Relaxed structures: Im-3m W(100) on Fm-3m NbC(100)

1 cell of W(100) on 1 of NbC(100), with [010] along [011]; the film is strained by +0.2% and +0.2% in the plane and +0.0% along its normal. The learned potential PET-MAD placed the film on the substrate, for up to three pairs of terminations. DFT then relaxed up to 6 Å on each side of the interface, with the rest of the substrate held and the rest of the film rigid, and the same atoms of each slab alone.

The interface (C6Nb6W8), relaxed in r2SCAN+rVV10:
20
Lattice="3.1643 0 0 0 3.1643 0 0 0 38.4" pbc="T T F"
C 0.004 0 7.141
Nb 1.586 1.584 7.357
C 1.584 1.581 9.422
Nb 0.002 0 9.478
C 0 0 11.675
Nb 1.582 1.582 11.675
Nb 3.161 0 13.869
C 1.579 1.582 13.906
C 3.164 0 16.146
Nb 1.582 1.582 16.172
C 1.582 1.582 18.321
Nb 3.164 0 18.364
W 1.582 1.582 20.386
W 0 0 21.876
W 1.583 1.582 23.497
W 0.001 0 25.046
W 1.583 1.582 26.646
W 0.001 0 28.186
W 1.585 1.583 29.837
W 0.007 3.164 31.227

The strained slab of Im-3m W(100) alone (W8), relaxed in r2SCAN+rVV10:
8
Lattice="3.1643 0 0 0 3.1643 0 0 0 24" pbc="T T F"
W 1.587 1.584 6.651
W 0.004 0.002 8.039
W 1.587 1.584 9.65
W 0.004 0.002 11.208
W 1.586 1.584 12.799
W 0.004 0.002 14.34
W 1.589 1.585 15.99
W 0.01 0.001 17.38
